Relaxed crystal structures

Hf3Re2In (P4/mmm), relaxed in r2SCAN:
{"group": "P4/mmm", "cell": {"a": 3.35, "c": 10.089}, "sites": [["Hf", "1a", 0, 0, 0], ["Hf", "2g", 0, 0, 0.3084], ["Re", "2h", 0.5, 0.5, 0.1656], ["In", "1d", 0.5, 0.5, 0.5]]}

Hf4ReOs3 (Im-3m), relaxed in r2SCAN:
{"group": "Im-3m", "cell": {"a": 6.493}, "sites": [["Hf", "8c", 0.25, 0.25, 0.25], ["Re", "2a", 0, 0, 0], ["Os", "6b", 0, 0.5, 0.5]]}

Hf4ReOs3 (Im-3m), relaxed in BEEF-vdW:
{"group": "Im-3m", "cell": {"a": 6.531}, "sites": [["Hf", "8c", 0.25, 0.25, 0.25], ["Re", "2a", 0, 0, 0], ["Os", "6b", 0, 0.5, 0.5]]}

Hf2RePt (Fm-3m), relaxed in r2SCAN:
{"group": "Fm-3m", "cell": {"a": 6.565}, "sites": [["Hf", "8c", 0.25, 0.25, 0.25], ["Re", "4a", 0, 0, 0], ["Pt", "4b", 0.5, 0.5, 0.5]]}

Hf2ReRh (Fm-3m), relaxed in r2SCAN:
{"group": "Fm-3m", "cell": {"a": 6.507}, "sites": [["Hf", "8c", 0.25, 0.25, 0.25], ["Re", "4a", 0, 0, 0], ["Rh", "4b", 0.5, 0.5, 0.5]]}

Hf2ReRh (P4/mmm), relaxed in r2SCAN:
{"group": "P4/mmm", "cell": {"a": 3.265, "c": 6.477}, "sites": [["Hf", "2g", 0, 0, 0.2451], ["Re", "1c", 0.5, 0.5, 0], ["Rh", "1d", 0.5, 0.5, 0.5]]}

Hf5InSb3 (P63/mcm), relaxed in r2SCAN:
{"group": "P6_3/mcm", "cell": {"a": 8.724, "c": 5.815}, "sites": [["Hf", "4d", "1/3", "2/3", 0], ["Hf", "6g", 0.2843, 0, 0.25], ["Sb", "6g", 0.6155, 0, 0.25], ["In", "2b", 0, 0, 0]]}

Hf15Re9Ir8 (F-43m), relaxed in r2SCAN:
{"group": "F-43m", "cell": {"a": 12.985}, "sites": [["Re", "4a", 0, 0, 0], ["Hf", "4b", 0.5, 0.5, 0.5], ["Hf", "4c", 0.25, 0.25, 0.25], ["Hf", "4d", 0.75, 0.75, 0.75], ["Hf", "24f", 0.2475, 0, 0], ["Hf", "24g", -0.0003, 0.25, 0.25], ["Re", "16e", 0.1216, 0.1216, 0.1216], ["Ir", "16e", 0.3737, 0.3737, 0.3737], ["Re", "16e", 0.6246, 0.6246, 0.6246], ["Ir", "16e", 0.8739, 0.8739, 0.8739]]}

Hf2ReIr (P4/mmm), relaxed in r2SCAN:
{"group": "P4/mmm", "cell": {"a": 4.575, "c": 3.306}, "sites": [["Hf", "2e", 0, 0.5, 0.5], ["Re", "1a", 0, 0, 0], ["Ir", "1c", 0.5, 0.5, 0]]}

Hf2ReIr (Amm2), relaxed in r2SCAN:
{"group": "Amm2", "cell": {"a": 4.437, "b": 3.159, "c": 10.238}, "sites": [["Hf", "2a", 0, 0, 0.14], ["Hf", "2b", 0.5, 0, 0.8435], ["Re", "2a", 0, 0, 0.4027], ["Ir", "2b", 0.5, 0, 0.5783]]}

HfOs (Cmcm), relaxed in r2SCAN:
{"group": "Cmcm", "cell": {"a": 3.191, "b": 10.075, "c": 4.412}, "sites": [["Hf", "4c", 0, 0.1472, 0.25], ["Os", "4c", 0, 0.4127, 0.25]]}
